Relaxed crystal structures

MgBe7Te8 (F-43m), relaxed in r2SCAN+rVV10:
{"group": "F-43m", "cell": {"a": 11.501}, "sites": [["Mg", "4a", 0, 0, 0], ["Be", "4b", 0.5, 0.5, 0.5], ["Be", "24g", 0.0004, 0.25, 0.25], ["Te", "16e", 0.1329, 0.1329, 0.1329], ["Te", "16e", 0.625, 0.625, 0.625]]}

MgBe7Te8 (C2), relaxed in r2SCAN+rVV10:
{"group": "C2", "cell": {"a": 12.804, "b": 5.745, "c": 11.491, "beta": 116.55}, "sites": [["Mg", "2a", 0, 0, 0], ["Be", "2b", 0, -0.0043, 0.5], ["Be", "4c", -0.0001, 0.498, 0.2575], ["Be", "4c", 0.2537, 0.5008, 0.1309], ["Be", "4c", 0.2535, -0.0052, 0.3811], ["Te", "4c", 0.1351, 0.2776, 0.9314], ["Te", "4c", 0.1339, 0.7272, 0.2061], ["Te", "4c", 0.1228, 0.2413, 0.4363], ["Te", "4c", 0.1239, 0.747, 0.6837]]}

MgBe7Te8 (Cmc21), relaxed in r2SCAN+rVV10:
{"group": "Cmc2_1", "cell": {"a": 16.191, "b": 14.019, "c": 6.662}, "sites": [["Mg", "4a", 0, 0.1668, 0], ["Be", "4a", 0, 0.6628, 0.0006], ["Be", "8b", 0.2529, 0.1668, -0.0007], ["Be", "8b", 0.1264, 0.4212, -0.0007], ["Be", "8b", 0.3686, 0.4139, 1.0005], ["Te", "4a", 0, 0.1666, 0.4102], ["Te", "4a", 0, 0.6493, 0.367], ["Te", "8b", 0.2532, 0.1692, 0.3704], ["Te", "8b", 0.1248, 0.4144, 0.3709], ["Te", "8b", 0.3622, 0.425, 0.3658]]}

MgBe7Te8 (P213), relaxed in r2SCAN+rVV10:
{"group": "P2_13", "cell": {"a": 11.48}, "sites": [["Mg", "4a", 0.1253, 0.1253, 0.1253], ["Be", "4a", 0.6246, 0.6246, 0.6246], ["Be", "12b", 0.1243, 0.6219, 0.6288], ["Be", "12b", 0.6241, 0.122, 0.1289], ["Te", "4a", 0.2617, 0.2617, 0.2617], ["Te", "4a", 0.7503, 0.7503, 0.7503], ["Te", "12b", 0.2596, 0.9866, 0.9887], ["Te", "12b", 0.7516, 0.0025, 0]]}
